Relaxed surfaces of Zn2P2S (I-4m2)

Miller indices refer to the conventional cell with roughly a = 7.5 Å, c = 14.4 Å. A slab's termination, or an adsorbate's site, needn't be the most stable one. Unless it was free, the lattice is the bulk crystal's, which may come from another functional.

A (112) slab (24 P, 12 S and 24 Zn atoms), relaxed in r2SCAN:
60
Lattice="8.8197 0 0 0 10.8829 0 0 0 27.5526" pbc="T T F"
S 7.644 10.734 6.822
P 2.789 10.24 7.118
Zn 0.883 0.605 7.24
Zn 6.195 1.109 7.892
P 4.082 0.449 8.441
P 1.693 8.678 8.464
Zn 8.294 9.501 8.836
P 1.077 2.042 9.113
S 6.52 2.883 9.36
S 6.446 8.259 9.466
P 3.132 2.057 9.7
Zn 8.638 3.733 9.925
Zn 4.514 3.857 9.874
Zn 4.788 9.715 10.061
P 0.038 0.439 10.432
P 2.577 8.921 10.388
Zn 6.41 6.873 11.241
S 4.367 5.582 11.276
Zn 7.079 1.506 11.509
P 8.045 5.152 11.585
P 1.568 10.524 11.694
Zn 2.602 7.084 11.76
S 5.294 0.138 12.031
Zn 3.232 1.282 11.964
P 7.067 3.477 12.824
P 0.801 5.991 12.78
Zn 4.883 4.331 13.233
P 6.528 7.588 13.509
Zn 1.096 9.513 13.743
S 3.158 2.826 13.776
S 3.158 8.268 13.776
Zn 5.22 9.513 13.81
P 8.607 7.588 14.044
Zn 1.433 4.331 14.32
P 8.068 3.477 14.729
P 5.515 5.991 14.773
S 1.021 0.138 15.521
Zn 3.084 1.282 15.588
Zn 3.714 7.084 15.793
P 4.748 10.524 15.859
Zn 8.056 1.506 16.043
P 7.09 5.152 15.968
S 1.949 5.582 16.277
Zn 8.725 6.873 16.311
P 6.278 0.439 17.121
P 3.739 8.921 17.165
Zn 1.528 9.715 17.492
Zn 6.497 3.733 17.628
Zn 1.802 3.857 17.679
P 3.184 2.057 17.853
S 8.689 8.259 18.087
S 8.616 2.883 18.192
P 5.239 2.042 18.44
Zn 6.842 9.501 18.716
P 2.234 0.449 19.112
P 4.623 8.678 19.089
Zn 0.121 1.109 19.66
Zn 5.433 0.605 20.313
P 3.527 10.24 20.434
S 7.491 10.734 20.73
